BaSrZr2As4 (P-6m2)

This crystal was derived from BaHfAs2 (P63/mmc; itself a constructed crystal) by replacing Hf by Zr, then making a 1 + 1 superlattice of Ba and Sr (0001) planes (on the ordered crystal's own axes).

Method
We optimised the atoms and lattice with plane-wave r2SCAN in VASP, keeping the symmetry. We then ran the hybrid HSE06 (VASP) on the result. For comparison we relaxed it with PBEsol (VASP) and the machine-learned potential SevenNet-0.

Computing times, on virtual CPUs of a shared AMD EPYC server
Method | k-points | One run
r2SCAN (VASP) | 11×11×3 | not given
r2SCAN (GPAW) | 11×11×3 | 3.2 min on 8 CPUs
PBEsol (VASP) | 11×11×3 | not given
rSCAN (GPAW) | 11×11×3 | 7.6 min on 4 CPUs
TM (VASP) | 11×11×3 | not given
HSE06 (VASP) | 10×10×4 | not given
SevenNet-0 | n/a | under 1 s on 1 CPU
One run is the wall time to compute the 8-atom cell from scratch, at fixed geometry with those k-points, plus any analysis of its bands, orbitals and charges, which differs between methods. HSE06 (VASP) takes its exact exchange from every second k-point along each axis.

HSE06 tends to make a metal's bands too wide and its moments too large, so a GGA is often nearer to measurement. The density of states is a broadened average over interpolated bands, and can be 20% or more from the value at the Fermi level itself.

Structure
The crystal is hexagonal (P-6m2). Its primitive cell in fractional coordinates:
a, b, c = 4.061, 4.061, 14.497 Å; α, β, γ = 90°, 90°, 120°
As 0.6667 0.3333 0.5963
As 0.3333 0.6667 0.3907
As 0.3333 0.6667 0.1093
As 0.6667 0.3333 0.9037
Sr 0.6667 0.3333 0.25
Ba 0.3333 0.6667 0.75
Zr 0 0 0.0069
Zr 0 0 0.4931

Properties
Method | Formation energy (eV/atom) | Volume per atom (Å³) | Bulk modulus (GPa) | Density of states within 0.4 eV of E_F (states/eV per atom)
r2SCAN | −1.354 | 25.88 | n/a | 0.17
HSE06 | n/a | n/a | n/a | 0.12
PBEsol | −1.146 | 24.85 | n/a | 0.22
SevenNet-0 | −1.120 | 26.43 | 57 | n/a

It has no band gap in r2SCAN, and the states at the Fermi level are mainly As p and Zr d. It has none in HSE06 either.

Stability
At 0 K, SevenNet-0 finds no imaginary vibration in a supercell of 32 atoms.